Relaxed structures from a DFT study of Ge(OEt)4 adsorbed on hydroxylated α-Al2O3(0001), with 15.3 bridging OH per nm²

They can include metastable forms and reference structures, such as a clean host or a free molecule. Learned potentials proposed many of the starting structures, and made any amorphous part.

The free adsorbate (C8GeH20O4), relaxed in r2SCAN+rVV10:
33
C8GeH20O4
Ge 0.002 0.001 0.003
C -2.292 -1.676 -1.711
C -1.397 -2.286 -0.653
O -0.116 -1.646 -0.594
H -2.515 -0.632 -1.481
H -1.81 -1.714 -2.689
H -3.237 -2.22 -1.767
H -1.879 -2.244 0.328
H -1.188 -3.333 -0.883
C 0.761 0.679 -3.155
C 0.537 1.725 -2.084
O -0.417 1.298 -1.103
H 1.449 1.056 -3.915
H -0.182 0.418 -3.639
H 1.191 -0.231 -2.731
H 1.482 1.984 -1.597
H 0.118 2.636 -2.518
C 2.007 -1.153 2.378
C 2.449 -0.836 0.965
O 1.697 0.24 0.391
H 0.972 -1.501 2.396
H 2.081 -0.266 3.01
H 2.636 -1.937 2.804
H 3.489 -0.502 0.952
H 2.371 -1.724 0.33
C -0.479 2.149 2.485
C -1.586 1.398 1.776
O -1.158 0.11 1.317
H -0.094 1.564 3.321
H -0.853 3.1 2.868
H 0.349 2.36 1.804
H -2.416 1.201 2.458
H -1.97 1.983 0.935

A slab (Al49C8GeH41O88), relaxed in r2SCAN+rVV10 with the first 35 atoms held:
187
Lattice="12.5758 0 0 -6.2879 10.891 0 0 0 31" pbc="T T F"
Al 0.001 0 5
Al 8.085 1.556 5
Al 3.594 3.112 5
Al -0.897 4.668 5
Al 7.187 6.224 5
Al 2.696 7.78 5
Al -1.796 9.335 5
O 11.002 0.59 5.137
O 1.299 1.069 5.137
O 3.871 1.453 5.137
O 6.511 2.146 5.137
O 9.383 2.625 5.137
O -0.621 3.009 5.137
O 2.019 3.702 5.137
O 4.892 4.181 5.137
O 7.464 4.565 5.137
O -2.472 5.258 5.137
O 0.401 5.737 5.137
O 2.972 6.121 5.137
O 5.612 6.814 5.137
O -4.091 7.293 5.137
O -1.519 7.677 5.137
O 1.121 8.369 5.137
O 3.994 8.848 5.137
O 6.565 9.233 5.137
O -3.37 9.925 5.137
O -0.498 10.404 5.137
O 2.074 10.789 5.137
Al 5.391 1.038 6.002
Al 0.899 2.594 6.002
Al 8.984 4.149 6.002
Al 4.492 5.705 6.002
Al 0.001 7.261 6.002
Al -4.49 8.817 6.002
Al 3.594 10.373 6.002
Al 2.696 0.52 6.281
Al 10.78 2.075 6.28
Al 6.288 3.631 6.282
Al 1.798 5.186 6.281
Al -2.694 6.742 6.281
Al 5.391 8.298 6.281
Al 0.899 9.854 6.281
O 4.275 0.066 7.281
O 6.789 0.559 7.278
O 9.597 0.933 7.279
O -0.218 1.621 7.277
O 2.297 2.116 7.276
O 5.106 2.489 7.28
O 7.868 3.178 7.282
O 10.38 3.672 7.277
O 0.615 4.045 7.277
O 3.378 4.734 7.28
O 5.891 5.227 7.279
O 8.699 5.601 7.28
O -1.115 6.289 7.281
O 1.399 6.783 7.279
O 4.209 7.157 7.28
O 6.971 7.844 7.281
O -3.092 8.338 7.279
O -0.283 8.712 7.279
O 2.479 9.401 7.282
O 4.992 9.895 7.278
O -4.774 10.267 7.277
Al 0.004 0.001 8.146
Al 8.086 1.556 8.15
Al 3.593 3.111 8.154
Al -0.897 4.665 8.15
Al 7.188 6.222 8.152
Al 2.697 7.778 8.152
Al -1.795 9.335 8.151
Al 5.385 1.04 8.613
Al 0.897 2.595 8.611
Al 8.98 4.151 8.612
Al 4.489 5.704 8.613
Al -0.002 7.261 8.612
Al -4.492 8.818 8.611
Al 3.592 10.373 8.61
O 8.364 0.122 9.467
O 11.181 0.476 9.471
O 1.11 0.962 9.454
O 3.866 1.676 9.465
O 6.696 2.034 9.468
O 9.198 2.523 9.468
O -0.629 3.231 9.455
O 2.207 3.593 9.461
O 4.707 4.076 9.47
O 7.463 4.79 9.466
O -2.29 5.146 9.471
O 0.212 5.631 9.465
O 2.972 6.345 9.466
O 5.796 6.701 9.471
O 8.299 7.189 9.47
O -1.519 7.901 9.466
O 1.306 8.258 9.47
O 3.806 8.744 9.467
O 6.564 9.453 9.46
O -3.189 9.812 9.473
O -0.682 10.3 9.464
Al 2.69 0.519 10.399
Al 10.783 2.073 10.388
Al 6.289 3.631 10.389
Al 1.798 5.184 10.387
Al -2.692 6.744 10.388
Al 5.39 8.297 10.382
Al 0.9 9.854 10.385
Al 12.562 0.015 10.71
Al 8.063 1.578 10.718
Al 3.571 3.125 10.728
Al -0.923 4.687 10.721
Al 7.166 6.246 10.725
Al 2.674 7.798 10.724
Al -1.817 9.359 10.721
O 0.623 4.207 11.539
O 6.943 0.444 11.612
H 4.815 0.621 11.642
O 9.6 1.112 11.59
O -0.411 1.541 11.615
O 2.43 2.01 11.589
H 0.347 2.152 11.624
O 5.117 2.653 11.565
O 7.665 3.098 11.631
O -2.03 3.551 11.627
O 3.173 4.652 11.631
O 6.042 5.114 11.614
O 8.709 5.769 11.572
O -1.317 6.21 11.631
O 1.544 6.669 11.604
H -0.558 6.819 11.643
O 4.215 7.326 11.574
O 6.768 7.771 11.631
O -2.936 8.225 11.619
H 7.519 8.39 11.643
O -0.275 8.882 11.571
O 2.277 9.323 11.632
O 5.147 9.778 11.608
H 3.03 9.939 11.64
O -4.776 10.453 11.585
O -2.213 10.882 11.619
H 8.414 3.718 11.65
H 3.927 5.267 11.652
H 7.352 0.159 12.432
H -1.601 3.28 12.444
H 6.435 4.823 12.44
H 1.908 6.373 12.441
H -2.523 7.921 12.431
H 5.569 9.47 12.414
H 9.708 1.488 12.464
H 2.651 1.732 12.484
H 5.283 2.879 12.479
H 0.777 4.312 12.476
H 8.875 6.028 12.477
H 4.375 7.606 12.476
H -0.107 9.155 12.473
H -4.67 10.822 12.47
H 11.501 0.599 13.604
H 2.277 4.034 13.835
H -2.682 10.334 13.853
H 0.314 5.647 14.038
H -4.737 8.933 13.973
H 3.428 9.796 13.976
O 2.068 0.703 14.184
C 11.064 0.461 14.597
O 0.61 3.091 14.647
H 4.968 9.211 14.638
H 10.286 1.225 14.73
C 1.651 4.087 14.735
C 4.186 9.969 14.744
C -3.406 10.489 14.655
C 0.998 5.446 14.868
H 1.761 6.229 14.883
C -4.232 9.243 14.891
H -3.58 8.426 15.212
Ge 0.965 1.503 15.31
O 12.049 0.654 15.631
H 2.291 3.891 15.602
H -2.885 10.796 15.565
H -4.98 9.402 15.672
H 3.732 9.845 15.729
H 0.425 5.508 15.795
O 1.834 1.563 16.834
H -0.294 3.23 17.373
H 0.338 0.931 18.131
C 1.094 1.719 18.052
H 1.199 3.873 18.082
C 0.448 3.084 18.162
H 1.822 1.572 18.854
H -0.059 3.187 19.124

A slab (Al49C8GeH41O88), relaxed in r2SCAN+rVV10 with the first 35 atoms held:
187
Lattice="12.5758 0 0 -6.2879 10.891 0 0 0 31" pbc="T T F"
Al 0.001 0 5
Al 8.085 1.556 5
Al 3.594 3.112 5
Al -0.897 4.668 5
Al 7.187 6.224 5
Al 2.696 7.78 5
Al -1.796 9.335 5
O 11.002 0.59 5.137
O 1.299 1.069 5.137
O 3.871 1.453 5.137
O 6.511 2.146 5.137
O 9.383 2.625 5.137
O -0.621 3.009 5.137
O 2.019 3.702 5.137
O 4.892 4.181 5.137
O 7.464 4.565 5.137
O -2.472 5.258 5.137
O 0.401 5.737 5.137
O 2.972 6.121 5.137
O 5.612 6.814 5.137
O -4.091 7.293 5.137
O -1.519 7.677 5.137
O 1.121 8.369 5.137
O 3.994 8.848 5.137
O 6.565 9.233 5.137
O -3.37 9.925 5.137
O -0.498 10.404 5.137
O 2.074 10.789 5.137
Al 5.391 1.038 6.002
Al 0.899 2.594 6.002
Al 8.984 4.149 6.002
Al 4.492 5.705 6.002
Al 0.001 7.261 6.002
Al -4.49 8.817 6.002
Al 3.594 10.373 6.002
Al 2.696 0.519 6.28
Al 10.78 2.075 6.281
Al 6.289 3.631 6.281
Al 1.797 5.187 6.28
Al -2.694 6.742 6.282
Al 5.391 8.298 6.281
Al 0.899 9.854 6.281
O 4.276 0.064 7.28
O 6.789 0.559 7.28
O 9.597 0.933 7.28
O -0.217 1.621 7.28
O 2.297 2.114 7.273
O 5.107 2.488 7.277
O 7.867 3.177 7.283
O 10.38 3.671 7.279
O 0.612 4.045 7.276
O 3.378 4.735 7.276
O 5.892 5.228 7.278
O 8.699 5.6 7.281
O -1.115 6.289 7.281
O 1.399 6.783 7.279
O 4.209 7.157 7.28
O 6.97 7.845 7.282
O -3.092 8.338 7.28
O -0.283 8.712 7.28
O 2.479 9.401 7.281
O 4.993 9.894 7.279
O -4.774 10.267 7.279
Al 3.593 3.111 8.142
Al 0.003 -0.001 8.15
Al 8.085 1.555 8.153
Al -0.898 4.666 8.153
Al 7.188 6.222 8.153
Al 2.696 7.779 8.152
Al -1.795 9.334 8.152
Al 5.385 1.038 8.612
Al 0.896 2.593 8.609
Al 8.979 4.151 8.614
Al 4.489 5.705 8.609
Al -0.002 7.262 8.612
Al -4.492 8.817 8.613
Al 3.59 10.374 8.611
O 2.205 3.595 9.446
O 8.36 0.121 9.468
O 11.184 0.476 9.469
O 1.11 0.962 9.464
O 3.863 1.672 9.455
O 6.691 2.032 9.475
O 9.194 2.52 9.468
O -0.623 3.231 9.461
O 4.706 4.075 9.459
O 7.46 4.787 9.47
O -2.288 5.144 9.473
O 0.212 5.631 9.464
O 2.972 6.345 9.464
O 5.796 6.7 9.47
O 8.298 7.187 9.47
O -1.52 7.9 9.466
O 1.306 8.259 9.469
O 3.806 8.746 9.467
O 6.565 9.455 9.466
O -3.188 9.812 9.472
O -0.683 10.3 9.468
Al 2.693 0.519 10.401
Al 10.781 2.075 10.381
Al 6.282 3.627 10.396
Al 1.795 5.183 10.382
Al -2.692 6.739 10.389
Al 5.392 8.297 10.382
Al 0.899 9.853 10.387
Al 12.554 0.018 10.721
Al 8.062 1.577 10.725
Al 3.561 3.12 10.7
Al -0.908 4.686 10.73
Al 7.164 6.241 10.726
Al 2.673 7.797 10.725
Al -1.818 9.357 10.722
O 6.946 0.441 11.623
H 4.806 0.621 11.644
O 9.607 1.101 11.572
O -0.414 1.547 11.622
O 2.427 2.006 11.582
H 0.349 2.152 11.602
O 5.1 2.657 11.559
O 7.661 3.097 11.637
O -2.042 3.554 11.607
O 0.637 4.217 11.557
O 3.182 4.65 11.61
O 6.035 5.111 11.617
H 3.942 5.257 11.583
O 8.705 5.767 11.576
O -1.319 6.209 11.633
O 1.539 6.669 11.597
O 4.218 7.326 11.565
O 6.763 7.764 11.633
O -2.939 8.222 11.614
O -0.276 8.881 11.572
O 2.276 9.319 11.637
O 5.145 9.778 11.617
O -4.773 10.436 11.581
O -2.218 10.877 11.627
H 8.412 3.715 11.653
H -0.559 6.817 11.65
H 7.517 8.378 11.656
H 3.031 9.932 11.652
H 7.367 0.142 12.433
H -1.649 3.264 12.434
H 6.423 4.812 12.443
H -2.533 7.933 12.435
H 5.568 9.486 12.429
H 9.768 1.376 12.474
H 2.762 1.86 12.477
H 5.144 2.928 12.477
H 0.903 4.344 12.473
H 8.862 6.043 12.478
H 1.847 6.383 12.459
H 4.39 7.618 12.459
H -0.111 9.152 12.474
H -4.603 10.745 12.472
H 3.764 5.681 13.555
H 0.03 2.621 13.835
H -1.063 4.919 13.887
H 4.478 0.477 14.014
H 6.291 2.18 14.021
O 3.534 2.254 14.185
H 2.898 7.91 14.29
O 1.366 4.083 14.445
C 3.908 6.025 14.581
H 4.914 6.453 14.648
C 4.451 1.287 14.747
C 0.159 3.318 14.671
C -1 4.284 14.775
H -1.941 3.736 14.872
H 1.859 6.616 14.899
C 5.832 1.869 14.963
C 2.861 7.049 14.965
Ge 2.859 3.527 15.199
H 6.48 1.113 15.414
O 3.906 4.9 15.48
H 0.256 2.728 15.589
H 5.797 2.727 15.64
H -0.887 4.926 15.65
H 4.04 0.905 15.685
H 3.021 7.402 15.986
O 2.607 2.771 16.765
H 1.3 5.166 17.148
C 2.548 3.591 17.939
H 0.405 3.841 17.913
H 3.446 4.214 18.002
C 1.305 4.455 17.977
H 2.558 2.894 18.78
H 1.268 5.025 18.908

A slab (Al49C8GeH41O88), relaxed in r2SCAN+rVV10 with the first 35 atoms held:
187
Lattice="12.5758 0 0 -6.2879 10.891 0 0 0 31" pbc="T T F"
Al 0.001 0 5
Al 8.085 1.556 5
Al 3.594 3.112 5
Al -0.897 4.668 5
Al 7.187 6.224 5
Al 2.696 7.78 5
Al -1.796 9.335 5
O 11.002 0.59 5.137
O 1.299 1.069 5.137
O 3.871 1.453 5.137
O 6.511 2.146 5.137
O 9.383 2.625 5.137
O -0.621 3.009 5.137
O 2.019 3.702 5.137
O 4.892 4.181 5.137
O 7.464 4.565 5.137
O -2.472 5.258 5.137
O 0.401 5.737 5.137
O 2.972 6.121 5.137
O 5.612 6.814 5.137
O -4.091 7.293 5.137
O -1.519 7.677 5.137
O 1.121 8.369 5.137
O 3.994 8.848 5.137
O 6.565 9.233 5.137
O -3.37 9.925 5.137
O -0.498 10.404 5.137
O 2.074 10.789 5.137
Al 5.391 1.038 6.002
Al 0.899 2.594 6.002
Al 8.984 4.149 6.002
Al 4.492 5.705 6.002
Al 0.001 7.261 6.002
Al -4.49 8.817 6.002
Al 3.594 10.373 6.002
Al 2.695 0.519 6.281
Al 10.78 2.075 6.281
Al 6.288 3.631 6.281
Al 1.797 5.187 6.281
Al -2.694 6.743 6.28
Al 5.39 8.299 6.281
Al 0.899 9.854 6.28
O 4.276 0.067 7.28
O 6.789 0.56 7.279
O 9.597 0.934 7.278
O -0.217 1.622 7.28
O 2.297 2.116 7.279
O 5.106 2.489 7.281
O 7.868 3.177 7.281
O 10.382 3.671 7.28
O 0.615 4.045 7.279
O 3.377 4.733 7.282
O 5.891 5.226 7.279
O 8.7 5.6 7.279
O -1.115 6.288 7.282
O 1.4 6.782 7.279
O 4.208 7.155 7.279
O 6.969 7.844 7.278
O -3.092 8.338 7.276
O -0.284 8.712 7.279
O 2.478 9.401 7.28
O 4.99 9.896 7.277
O -4.775 10.268 7.277
Al 8.086 1.555 8.149
Al 7.188 6.224 8.148
Al 2.696 7.779 8.15
Al -1.797 9.334 8.15
Al 0.001 -0.001 8.154
Al 3.593 3.11 8.154
Al -0.896 4.666 8.152
Al 5.384 1.038 8.612
Al 0.895 2.593 8.613
Al 8.981 4.151 8.61
Al 4.488 5.705 8.612
Al -0.003 7.262 8.611
Al -4.495 8.821 8.611
Al 3.594 10.374 8.61
O 8.362 0.122 9.464
O 11.183 0.481 9.468
O 1.108 0.963 9.462
O 3.867 1.676 9.468
O 6.693 2.034 9.47
O 9.196 2.522 9.467
O -0.623 3.235 9.466
O 2.202 3.591 9.47
O 4.704 4.076 9.468
O 7.464 4.789 9.466
O -2.292 5.146 9.473
O 0.213 5.633 9.467
O 2.972 6.343 9.469
O 5.792 6.7 9.472
O 8.298 7.188 9.46
O -1.52 7.901 9.464
O 1.306 8.256 9.466
O 3.805 8.741 9.463
O 6.557 9.454 9.453
O -3.18 9.813 9.461
O -0.682 10.301 9.466
Al 2.688 0.513 10.393
Al 10.783 2.073 10.385
Al 6.287 3.63 10.381
Al 1.796 5.184 10.389
Al -2.696 6.744 10.388
Al 5.389 8.302 10.39
Al 0.901 9.853 10.38
Al 12.558 0.012 10.729
Al 8.061 1.577 10.719
Al 3.569 3.127 10.728
Al -0.923 4.692 10.724
Al 7.164 6.245 10.715
Al 2.676 7.796 10.719
Al -1.815 9.358 10.72
O -4.762 10.436 11.542
O 6.942 0.442 11.614
H 4.821 0.607 11.647
O 9.6 1.107 11.578
O -0.424 1.541 11.63
O 2.43 2.003 11.597
O 5.114 2.655 11.573
O 7.665 3.099 11.632
O -2.045 3.555 11.615
H 8.421 3.711 11.65
O 0.617 4.218 11.574
O 3.171 4.651 11.635
O 6.048 5.106 11.617
O 8.699 5.785 11.588
O -1.324 6.213 11.629
O 1.552 6.668 11.616
H -0.573 6.831 11.649
O 4.211 7.333 11.592
O 6.768 7.771 11.615
O -2.949 8.23 11.602
H 7.515 8.394 11.624
O -0.27 8.876 11.563
O 2.28 9.326 11.621
O 5.134 9.778 11.593
H 3.039 9.936 11.61
O -2.215 10.877 11.63
H 0.341 2.142 11.651
H 3.922 5.268 11.662
H 7.355 0.15 12.43
H -1.628 3.271 12.432
H 6.491 4.781 12.405
H 1.967 6.378 12.432
H -2.599 7.942 12.448
H 9.731 1.427 12.47
H 2.738 1.705 12.454
H 5.271 2.94 12.472
H 0.777 4.496 12.475
H 8.829 6.138 12.469
H 4.348 7.68 12.476
H -0.077 9.118 12.467
H 5.457 9.517 12.466
H -4.541 10.527 12.477
H 6.216 6.656 13.656
H 11.618 0.51 13.826
H 3.184 10.08 13.825
H -1.788 9.324 13.854
H 7.992 4.935 14.117
H 3.678 0.683 14.343
O -4.229 10.364 14.299
O 5.669 9.439 14.399
C 6.658 6.554 14.65
C 3.564 10.543 14.737
C 5.06 10.733 14.651
H 6.439 4.425 14.79
O 7.73 7.514 14.777
H 9.36 0.621 14.867
C 7.232 5.174 14.864
C -1.985 9.597 14.891
C -2.986 10.728 14.924
Ge -5.29 9.187 15.049
H 5.879 6.755 15.396
H -2.356 8.721 15.429
H -1.047 9.909 15.357
H 11.742 0.258 15.585
H 3.298 9.912 15.588
H 3.107 0.169 15.948
H 7.689 5.09 15.852
O -5.194 9.565 16.769
H 4.902 8.4 16.899
H 7.227 7.602 17.441
C 6.894 8.61 17.715
C 5.385 8.663 17.843
H 5.061 9.667 18.122
H 5.041 7.962 18.608
H 7.367 8.864 18.667

A slab (Al49C8GeH41O88), relaxed in r2SCAN+rVV10 with the first 35 atoms held:
187
Lattice="12.5758 0 0 -6.2879 10.891 0 0 0 31" pbc="T T F"
Al 0.001 0 5
Al 8.085 1.556 5
Al 3.594 3.112 5
Al -0.897 4.668 5
Al 7.187 6.224 5
Al 2.696 7.78 5
Al -1.796 9.335 5
O 11.002 0.59 5.137
O 1.299 1.069 5.137
O 3.871 1.453 5.137
O 6.511 2.146 5.137
O 9.383 2.625 5.137
O -0.621 3.009 5.137
O 2.019 3.702 5.137
O 4.892 4.181 5.137
O 7.464 4.565 5.137
O -2.472 5.258 5.137
O 0.401 5.737 5.137
O 2.972 6.121 5.137
O 5.612 6.814 5.137
O -4.091 7.293 5.137
O -1.519 7.677 5.137
O 1.121 8.369 5.137
O 3.994 8.848 5.137
O 6.565 9.233 5.137
O -3.37 9.925 5.137
O -0.498 10.404 5.137
O 2.074 10.789 5.137
Al 5.391 1.038 6.002
Al 0.899 2.594 6.002
Al 8.984 4.149 6.002
Al 4.492 5.705 6.002
Al 0.001 7.261 6.002
Al -4.49 8.817 6.002
Al 3.594 10.373 6.002
Al 2.696 0.519 6.281
Al 10.78 2.075 6.281
Al 6.289 3.631 6.28
Al 1.797 5.188 6.281
Al -2.694 6.743 6.281
Al 5.39 8.298 6.281
Al 0.899 9.854 6.282
O 4.276 0.065 7.282
O 6.79 0.558 7.279
O 9.598 0.932 7.279
O -0.216 1.621 7.281
O 2.298 2.115 7.278
O 5.107 2.488 7.278
O 7.869 3.176 7.279
O 10.382 3.671 7.28
O 0.614 4.045 7.28
O 3.376 4.732 7.278
O 5.89 5.227 7.273
O 8.7 5.6 7.277
O -1.116 6.289 7.283
O 1.396 6.783 7.278
O 4.206 7.157 7.279
O 6.971 7.846 7.277
O -3.091 8.34 7.278
O -0.283 8.712 7.281
O 2.479 9.399 7.284
O 4.992 9.893 7.28
O -4.774 10.269 7.279
Al 3.595 3.112 8.148
Al 7.187 6.222 8.143
Al 8.087 1.554 8.15
Al -0.897 4.667 8.151
Al 2.694 7.775 8.156
Al -1.794 9.334 8.154
Al -6.286 10.889 8.152
Al 5.389 1.038 8.611
Al 0.896 2.594 8.61
Al 8.979 4.151 8.611
Al 4.488 5.71 8.61
Al -0.003 7.263 8.614
Al -4.492 8.818 8.61
Al 3.592 10.37 8.615
O 8.362 0.121 9.465
O 11.188 0.481 9.466
O 1.114 0.966 9.468
O 3.87 1.675 9.462
O 6.694 2.034 9.468
O 9.198 2.521 9.465
O -0.621 3.233 9.466
O 2.2 3.585 9.47
O 4.704 4.079 9.46
O 7.459 4.786 9.457
O -2.292 5.145 9.476
O 0.213 5.633 9.469
O 2.961 6.34 9.454
O 5.801 6.705 9.456
O 8.303 7.189 9.459
O -1.521 7.9 9.47
O 1.304 8.254 9.475
O 3.806 8.737 9.474
O 6.566 9.459 9.463
O -3.185 9.813 9.472
O -0.683 10.299 9.469
Al 2.698 0.517 10.384
Al 10.78 2.073 10.383
Al 6.281 3.629 10.391
Al 1.8 5.184 10.383
Al -2.697 6.743 10.398
Al 5.394 8.301 10.393
Al 0.903 9.852 10.389
Al 12.558 0.023 10.723
Al 8.061 1.579 10.721
Al 3.579 3.122 10.717
Al -0.92 4.689 10.719
Al 7.165 6.244 10.7
Al 2.679 7.794 10.736
Al -1.815 9.357 10.727
O 4.229 7.345 11.549
O 6.939 0.447 11.61
O 9.603 1.105 11.57
O -0.42 1.544 11.634
O 2.45 1.997 11.616
O 5.113 2.675 11.576
O 7.672 3.108 11.619
O -2.039 3.554 11.618
H 8.424 3.725 11.621
O 0.619 4.218 11.581
O 3.175 4.651 11.613
O 6.048 5.123 11.614
H 3.953 5.232 11.618
O 8.695 5.779 11.571
O -1.317 6.209 11.635
O 1.561 6.661 11.626
O 6.776 7.77 11.613
O -2.94 8.226 11.617
H 7.527 8.387 11.631
O -0.274 8.879 11.574
O 2.272 9.323 11.632
O 5.132 9.794 11.587
H 3.033 9.929 11.643
O -4.765 10.435 11.57
O -2.214 10.883 11.633
H 4.826 0.609 11.654
H 0.333 2.16 11.657
H -0.567 6.827 11.652
H 7.333 0.165 12.439
H 2.876 1.694 12.422
H -1.613 3.25 12.423
H 6.524 4.831 12.401
H 1.973 6.379 12.447
H 4.487 7.112 12.441
H -2.549 7.928 12.442
H 5.438 9.496 12.444
H 9.771 1.373 12.473
H 5.242 3.006 12.475
H 0.74 4.548 12.472
H 8.728 6.074 12.483
H -0.105 9.143 12.477
H -4.602 10.707 12.473
H 2.564 3.92 13.772
H -2.51 5.154 13.789
H 6.165 7.988 13.825
H 3.777 8.843 13.912
H 8.26 3.436 13.981
O 5.152 3.628 14.285
H 4.017 1.963 14.367
O 7.43 5.284 14.396
O 4.88 6.536 14.546
C 8.356 4.222 14.737
C 5.516 7.829 14.693
C 2.767 3.671 14.816
C 9.758 4.784 14.769
C 4.426 8.87 14.791
C 4.071 2.913 14.909
H 4.866 9.869 14.858
Ge 5.784 5.098 14.993
H -2.116 3.998 15.061
H 1.948 3.066 15.214
H 2.817 4.598 15.396
H -2.74 5.593 15.498
H 6.145 7.847 15.59
H 8.09 3.803 15.715
H 3.812 8.704 15.678
H 4.333 2.691 15.947
O 5.713 4.799 16.729
H 7.718 6.663 16.85
H 5.243 6.72 17.374
C 5.874 5.87 17.66
C 7.323 6.29 17.798
H 7.935 5.441 18.108
H 7.424 7.08 18.545
H 5.495 5.494 18.614

The free adsorbate (C8GeH20O4), relaxed in r2SCAN+rVV10:
33
C8GeH20O4
Ge 0.336 0.364 -0.27
C 3.547 0.635 -0.528
C 2.626 1.825 -0.684
O 1.339 1.456 -1.196
H 3.163 -0.062 0.221
H 3.645 0.098 -1.473
H 4.538 0.961 -0.206
H 2.508 2.347 0.271
H 3.031 2.534 -1.41
C 0.392 -3.629 -0.956
C -0.257 -2.27 -0.856
O 0.754 -1.328 -0.472
H -0.348 -4.38 -1.24
H 0.829 -3.916 0.001
H 1.183 -3.619 -1.706
H -0.699 -1.975 -1.813
H -1.063 -2.278 -0.114
C -3.369 1.701 -1.154
C -1.918 1.828 -0.76
O -1.317 0.528 -0.838
H -3.893 1.026 -0.476
H -3.456 1.308 -2.167
H -3.859 2.676 -1.118
H -1.391 2.516 -1.43
H -1.83 2.22 0.261
C -1.327 -0.093 2.647
C 0.172 -0.107 2.429
O 0.574 0.82 1.416
H -1.663 0.908 2.923
H -1.604 -0.783 3.448
H -1.855 -0.394 1.74
H 0.696 0.198 3.338
H 0.516 -1.116 2.171
